Relaxed structures from a DFT study of one Ni atom on free-standing monolayer 1T-PtSe2 with one Pt vacancy

They can include metastable forms and reference structures, such as a clean host or a free molecule. Learned potentials proposed many of the starting structures, and made any amorphous part.

A slab (NiPt15Se32), relaxed in r2SCAN+rVV10:
48
Lattice="14.737 0 0 -7.3685 12.7626 0 0 0 17" pbc="T T F"
Se 2.222 1.136 6.923
Se 12.522 1.136 6.923
Se 0.004 4.226 7.056
Se 5.563 1.023 7.222
Se 9.181 1.023 7.221
Se 3.757 4.253 7.174
Se 10.987 4.253 7.174
Se -1.854 7.408 7.219
Se 1.861 7.408 7.219
Se 0.004 10.599 7.246
Se 7.372 4.268 7.255
Se -3.736 10.545 7.317
Se 3.743 10.545 7.318
Se 5.549 7.494 7.368
Se 9.195 7.493 7.368
Se 0.004 0.004 7.719
Pt 1.876 3.129 8.37
Pt 12.868 3.129 8.37
Pt 5.545 3.164 8.549
Pt 9.199 3.164 8.549
Pt 0.004 6.311 8.486
Pt -3.657 12.724 8.536
Pt 3.665 12.724 8.536
Pt 3.678 6.322 8.569
Pt 11.067 6.322 8.569
Pt 7.372 6.372 8.646
Pt -1.841 9.508 8.578
Pt 1.849 9.508 8.578
Pt 0.004 12.708 8.594
Pt -5.441 9.485 8.811
Pt 5.448 9.485 8.811
Ni 7.373 11.143 9.07
Se 0.004 1.868 9.427
Se 3.668 2.114 9.82
Se 11.076 2.114 9.82
Se -1.785 5.168 9.798
Se 1.792 5.168 9.798
Se 7.372 2.093 9.899
Se 5.513 5.266 9.915
Se 9.231 5.266 9.915
Se 0.004 8.398 9.881
Se -1.87 11.647 9.902
Se 1.877 11.647 9.902
Se -3.491 8.338 10.017
Se 3.498 8.338 10.017
Se 7.372 8.482 10.054
Se -5.343 11.602 10.077
Se 5.35 11.602 10.077

A slab (NiPt15Se32, net moment 2 μB), relaxed in r2SCAN+rVV10:
48
Lattice="14.737 0 0 -7.3685 12.7626 0 0 0 17" pbc="T T F"
Se 2.02 1.101 6.966
Se 12.712 1.101 6.966
Se 5.516 1.021 7.119
Se 9.216 1.021 7.119
Se -0.002 4.17 7.148
Se -0.002 10.558 7.148
Se 3.687 4.198 7.16
Se 7.366 4.219 7.185
Se 11.046 4.198 7.16
Se -1.851 7.374 7.175
Se 1.846 7.374 7.175
Se -3.766 10.545 7.193
Se 3.762 10.545 7.192
Se 5.554 7.448 7.259
Se 9.179 7.448 7.259
Se 7.366 12.448 7.271
Pt 1.827 3.083 8.466
Pt 5.523 3.132 8.489
Pt 9.209 3.132 8.489
Pt 12.906 3.083 8.466
Pt -0.002 6.299 8.484
Pt 3.675 6.315 8.521
Pt 11.058 6.315 8.522
Pt -1.867 9.506 8.485
Pt 1.863 9.506 8.485
Pt -3.69 12.703 8.462
Pt -0.002 12.695 8.459
Pt 3.686 12.703 8.462
Pt 7.366 6.33 8.562
Pt 5.522 9.497 8.647
Pt 9.21 9.498 8.648
Ni 7.366 12.469 9.558
Se 3.679 2.054 9.803
Se 7.366 2.055 9.797
Se 11.054 2.054 9.803
Se -1.819 5.189 9.806
Se 1.814 5.189 9.806
Se 5.513 5.241 9.848
Se 9.22 5.241 9.849
Se -0.002 8.432 9.815
Se -1.865 11.658 9.771
Se 1.86 11.657 9.771
Se -0.002 2.086 9.892
Se -3.595 8.401 9.886
Se 3.591 8.401 9.886
Se 7.366 8.461 9.917
Se -5.289 11.56 10.034
Se 5.285 11.559 10.033

A slab (NiPt15Se32, net moment 2 μB), relaxed in r2SCAN+rVV10:
48
Lattice="14.737 0 0 -7.3685 12.7626 0 0 0 17" pbc="T T F"
Se 1.921 1.083 7.089
Se 12.812 1.083 7.089
Se 3.683 4.196 7.135
Se 11.05 4.195 7.135
Se -1.852 7.405 7.12
Se 1.847 7.405 7.12
Se -0.002 10.604 7.12
Se 5.498 1.017 7.151
Se 9.235 1.016 7.151
Se -0.002 4.215 7.152
Se 7.366 4.212 7.155
Se 5.558 7.441 7.169
Se 9.175 7.441 7.169
Se -3.759 10.596 7.15
Se 3.755 10.596 7.15
Ni 7.366 10.513 7.295
Pt -1.862 9.535 8.44
Pt 1.858 9.535 8.44
Se 7.366 12.545 8.383
Pt 5.52 3.143 8.477
Pt 9.212 3.143 8.477
Pt 1.833 3.157 8.487
Pt 12.9 3.157 8.487
Pt 3.682 6.34 8.456
Pt 7.366 6.336 8.499
Pt 11.05 6.34 8.456
Pt -0.002 6.353 8.456
Pt 5.545 9.52 8.548
Pt 9.188 9.52 8.548
Pt -3.699 12.719 8.485
Pt -0.002 12.718 8.465
Pt 3.695 12.719 8.485
Se 3.678 2.086 9.811
Se 7.366 2.077 9.8
Se 11.054 2.086 9.811
Se -1.845 5.288 9.781
Se 1.841 5.288 9.781
Se 5.512 5.272 9.8
Se 9.221 5.272 9.8
Se -3.61 8.433 9.826
Se 3.606 8.433 9.826
Se -0.002 8.487 9.762
Se 7.366 8.454 9.849
Se -1.862 11.649 9.785
Se 1.858 11.649 9.785
Se -0.002 2.221 9.891
Se -5.425 11.573 9.911
Se 5.421 11.573 9.91

A slab (NiPt15Se32), relaxed in r2SCAN+rVV10:
48
Lattice="14.737 0 0 -7.3685 12.7626 0 0 0 17" pbc="T T F"
Se 1.731 1.001 7.217
Se 5.481 1.043 7.181
Se 9.19 1.042 7.181
Se 12.939 1.001 7.217
Se -0.033 4.227 7.169
Se 3.642 4.227 7.181
Se 7.335 4.236 7.182
Se 11.029 4.227 7.181
Se -1.876 7.427 7.171
Se 1.81 7.426 7.171
Se 5.496 7.44 7.181
Se 9.174 7.44 7.181
Se -3.725 10.622 7.169
Se -0.034 10.619 7.171
Se 3.66 10.623 7.17
Se 7.335 10.707 7.217
Pt 1.795 3.149 8.5
Pt 12.876 3.149 8.5
Pt 5.489 3.171 8.507
Pt 9.181 3.171 8.506
Pt -0.033 6.359 8.494
Pt 3.651 6.364 8.5
Pt 7.335 6.368 8.506
Pt 11.019 6.364 8.5
Pt -1.879 9.556 8.494
Pt 1.813 9.557 8.493
Pt 5.507 9.578 8.5
Pt 9.163 9.578 8.5
Pt -3.745 12.745 8.5
Pt -0.033 12.745 8.5
Pt 3.679 12.745 8.5
Ni 7.335 12.745 8.5
Se -0.033 2.02 9.783
Se 3.642 2.104 9.83
Se 7.336 2.108 9.83
Se 11.027 2.105 9.83
Se -1.872 5.287 9.819
Se 1.805 5.287 9.819
Se 5.492 5.301 9.83
Se 9.178 5.301 9.829
Se -3.727 8.5 9.819
Se -0.033 8.491 9.819
Se 3.66 8.5 9.819
Se 7.335 8.5 9.831
Se -5.637 11.726 9.783
Se -1.888 11.685 9.819
Se 1.821 11.684 9.819
Se 5.571 11.726 9.784

A slab (NiPt15Se32), relaxed in r2SCAN+rVV10:
48
Lattice="14.737 0 0 -7.3685 12.7626 0 0 0 17" pbc="T T F"
Se 2.021 1.131 6.966
Se 12.713 1.131 6.967
Se 5.517 1.051 7.12
Se 9.216 1.051 7.121
Se -0.002 4.2 7.147
Se -0.002 10.588 7.148
Se 3.688 4.228 7.159
Se 7.366 4.249 7.186
Se 11.045 4.228 7.16
Se -1.851 7.404 7.174
Se 1.846 7.404 7.174
Se -3.768 10.575 7.192
Se 3.764 10.574 7.193
Se 5.555 7.478 7.26
Se 9.177 7.478 7.259
Se 7.367 12.479 7.273
Pt 1.827 3.113 8.465
Pt 12.906 3.113 8.465
Pt 5.523 3.162 8.49
Pt 9.21 3.162 8.491
Pt -0.002 6.329 8.483
Pt 3.675 6.345 8.521
Pt 11.057 6.346 8.521
Pt -1.867 9.535 8.484
Pt 1.863 9.535 8.483
Pt -3.69 12.733 8.462
Pt -0.002 12.725 8.46
Pt 3.686 12.732 8.462
Pt 7.366 6.36 8.564
Pt 5.525 9.527 8.649
Pt 9.208 9.528 8.649
Ni 7.366 12.497 9.559
Se 3.678 2.084 9.803
Se 7.367 2.084 9.799
Se 11.055 2.084 9.804
Se -1.819 5.219 9.805
Se 1.815 5.219 9.805
Se 5.512 5.271 9.849
Se 9.221 5.271 9.849
Se -0.002 8.463 9.813
Se -1.865 11.687 9.771
Se 1.861 11.686 9.771
Se -0.002 2.115 9.89
Se -3.598 8.433 9.884
Se 3.59 8.43 9.885
Se 7.367 8.489 9.92
Se -5.288 11.59 10.034
Se 5.284 11.589 10.034

A slab (NiPt15Se32, net moment 2 μB), relaxed in r2SCAN+rVV10:
48
Lattice="14.737 0 0 -7.3685 12.7626 0 0 0 17" pbc="T T F"
Se 1.762 1.046 7.218
Se 12.971 1.046 7.217
Se 5.511 1.087 7.181
Se 9.222 1.087 7.18
Se -0.002 4.272 7.17
Se 3.672 4.271 7.18
Se 7.366 4.281 7.181
Se 11.06 4.272 7.18
Se -1.845 7.471 7.17
Se 1.841 7.471 7.17
Se 5.528 7.485 7.181
Se 9.205 7.485 7.181
Se -3.695 10.667 7.17
Se -0.002 10.664 7.17
Se 3.69 10.667 7.17
Se 7.366 10.752 7.218
Ni -0.002 0.027 8.501
Pt 3.655 0.027 8.501
Pt 7.366 0.027 8.499
Pt 11.078 0.027 8.5
Pt -1.83 3.194 8.5
Pt 1.826 3.194 8.5
Pt 5.52 3.216 8.506
Pt 9.212 3.216 8.505
Pt -3.686 6.408 8.499
Pt -0.002 6.404 8.493
Pt 3.682 6.408 8.499
Pt 7.366 6.413 8.506
Pt -5.542 9.623 8.501
Pt -1.848 9.601 8.493
Pt 1.844 9.601 8.493
Pt 5.538 9.623 8.5
Se -0.002 2.065 9.784
Se 3.674 2.15 9.83
Se 11.058 2.15 9.83
Se 7.366 2.152 9.828
Se -1.841 5.333 9.819
Se 1.837 5.333 9.818
Se 5.523 5.346 9.828
Se 9.21 5.346 9.828
Se -3.695 8.544 9.819
Se -0.002 8.535 9.817
Se 3.691 8.544 9.818
Se 7.366 8.544 9.83
Se -1.856 11.729 9.819
Se 1.852 11.729 9.818
Se -5.606 11.771 9.784
Se 5.602 11.771 9.784

A slab (NiPt15Se32, net moment 2 μB), relaxed in r2SCAN+rVV10:
48
Lattice="14.737 0 0 -7.3685 12.7626 0 0 0 17" pbc="T T F"
Se 9.138 1.054 6.536
Se 10.978 4.198 6.54
Se 0.01 4.167 6.63
Se 7.291 4.224 6.638
Se -1.845 7.384 6.574
Se 1.85 7.383 6.601
Se -0.008 10.57 6.601
Se 3.748 10.574 6.622
Se 12.991 0.931 6.715
Se 5.417 1.014 6.678
Se 3.619 4.163 6.703
Se 5.535 7.478 6.69
Se 9.134 7.469 6.671
Se -3.74 10.581 6.731
Se 1.636 0.801 7.05
Pt 9.157 3.15 7.912
Pt 12.845 3.152 7.904
Pt -0.002 6.32 7.919
Pt 11.031 6.313 7.887
Pt 1.863 9.522 7.916
Pt -0.019 12.711 7.911
Pt 3.637 12.724 7.894
Pt 5.477 3.138 8.006
Pt 3.678 6.346 7.963
Pt 7.333 6.351 7.994
Pt -1.832 9.489 7.955
Pt 1.782 3.106 8.074
Pt 5.544 9.564 8.054
Pt 9.268 9.454 8.154
Pt -3.679 12.657 8.151
Ni 14.476 0.159 8.401
Se 10.991 2.088 9.214
Se -1.865 5.279 9.229
Se 1.825 11.662 9.213
Se 7.351 2.062 9.266
Se 1.816 5.302 9.296
Se 5.501 5.278 9.315
Se 9.201 5.266 9.257
Se -3.559 8.317 9.308
Se 0.025 8.428 9.257
Se 3.616 8.444 9.307
Se -1.733 11.601 9.319
Se 5.356 11.682 9.333
Se 3.659 2.069 9.409
Se -0.148 2.29 9.403
Se 7.349 8.483 9.364
Se -4.868 11.23 9.777
Se -6.723 12.372 10.464

A slab (Pt15Se32), relaxed in r2SCAN+rVV10:
47
Lattice="14.737 0 0 -7.3685 12.7626 0 0 0 17" pbc="T T F"
Se 2.014 1.106 6.82
Se 12.733 1.104 6.82
Se 5.492 0.973 6.907
Se 9.25 0.973 6.906
Se 0.004 4.165 6.903
Se 3.664 4.162 6.917
Se 7.371 4.167 6.907
Se 11.078 4.162 6.915
Se -1.853 7.364 6.852
Se 1.86 7.364 6.854
Se 5.56 7.419 6.941
Se 9.183 7.417 6.939
Se -3.768 10.56 6.888
Se 0.004 10.572 6.854
Se 3.775 10.56 6.889
Pt 5.521 3.104 8.226
Pt 9.223 3.105 8.225
Pt 0.003 6.321 8.187
Pt 3.694 6.31 8.21
Pt 7.372 6.297 8.249
Pt 11.05 6.31 8.208
Pt -1.864 9.502 8.163
Pt 1.871 9.502 8.164
Pt -3.712 12.686 8.24
Pt 0.003 12.688 8.2
Pt 3.719 12.686 8.239
Pt 1.839 3.116 8.267
Pt 12.905 3.115 8.264
Pt 5.558 9.464 8.314
Pt 9.185 9.463 8.312
Se 7.372 2.038 9.538
Se 0.003 8.45 9.496
Se -1.838 11.588 9.543
Se 1.846 11.589 9.544
Se 3.689 2.045 9.573
Se 11.055 2.046 9.572
Se 5.519 5.233 9.554
Se 9.225 5.233 9.553
Se -1.827 5.29 9.554
Se 1.833 5.291 9.557
Se -3.583 8.413 9.574
Se 3.591 8.414 9.576
Se 7.372 8.419 9.595
Se 0.002 2.4 9.74
Se -5.279 11.461 9.683
Se 5.284 11.462 9.685
Se 7.374 12.729 10.18
